Relaxed crystal structures

MnScVO5 (C2/c), relaxed in r2SCAN+U:
{"group": "C2/c", "cell": {"a": 8.12, "b": 8.118, "c": 7.574, "beta": 121.62}, "sites": [["Sc", "4b", 0, 0.5, 0], ["Mn", "4c", 0.25, 0.25, 0], ["V", "4e", 0, 0.1232, 0.25], ["O", "4e", 0, 0.6087, 0.25], ["O", "8f", 0.1984, 0.9983, 0.3809], ["O", "8f", 0.9602, 0.2487, 0.4054]]}

Mn2V2O7 (Fdd2), relaxed in r2SCAN+U:
{"group": "Fdd2", "cell": {"a": 20.717, "b": 8.189, "c": 6.831}, "sites": [["Mn", "16b", 0.1666, 0.3817, 0.745], ["V", "16b", 0.1937, 0.4026, 0.2426], ["O", "16b", 0.2379, 0.5698, 0.2833], ["O", "16b", 0.1458, 0.4327, 0.0402], ["O", "16b", 0.1526, 0.3362, 0.4478], ["O", "8a", 0.25, 0.25, 0.1787]]}

ScVO(PO4) (C2/c), relaxed in r2SCAN+U:
{"group": "C2/c", "cell": {"a": 7.787, "b": 7.782, "c": 7.378, "beta": 121.48}, "sites": [["Sc", "4b", 0, 0.5, 0], ["V", "4c", 0.25, 0.25, 0], ["P", "4e", 0, 0.1233, 0.25], ["O", "4e", 0, 0.6173, 0.25], ["O", "8f", 0.1844, 0.0075, 0.3816], ["O", "8f", 0.9543, 0.2406, 0.3878]]}
